Relaxed structures from a DFT study of gaseous SCl; name: sulfur monochloride

They can include metastable forms and fragments. An ion may have rearranged or come apart. Learned potentials proposed many of the starting structures.

The neutral form of SCl (1 Cl and 1 S atoms, doublet), relaxed in ωB97X-D3(BJ):
2
pbc="F F F"
S 0.072 -0.222 -0.957
Cl -0.072 0.222 0.957

The cation of SCl (1 Cl and 1 S atoms, charge +1, triplet), relaxed in ωB97X-D3(BJ):
2
pbc="F F F"
S 0.099 -0.19 -0.908
Cl -0.099 0.19 0.908

The anion of SCl (1 Cl and 1 S atoms, charge -1, singlet), relaxed in ωB97X-D3(BJ):
2
pbc="F F F"
S 0.079 -0.239 -1.018
Cl -0.079 0.239 1.018
